Relaxed crystal structures

HgCTe (Cmcm), no spin, relaxed in r2SCAN+rVV10:
{"group": "Cmcm", "cell": {"a": 3.65, "b": 10.988, "c": 7.26}, "sites": [["Hg", "4a", 0, 0, 0], ["C", "4c", 0, 0.0911, 0.25], ["Te", "4c", 0, 0.2712, 0.25]]}
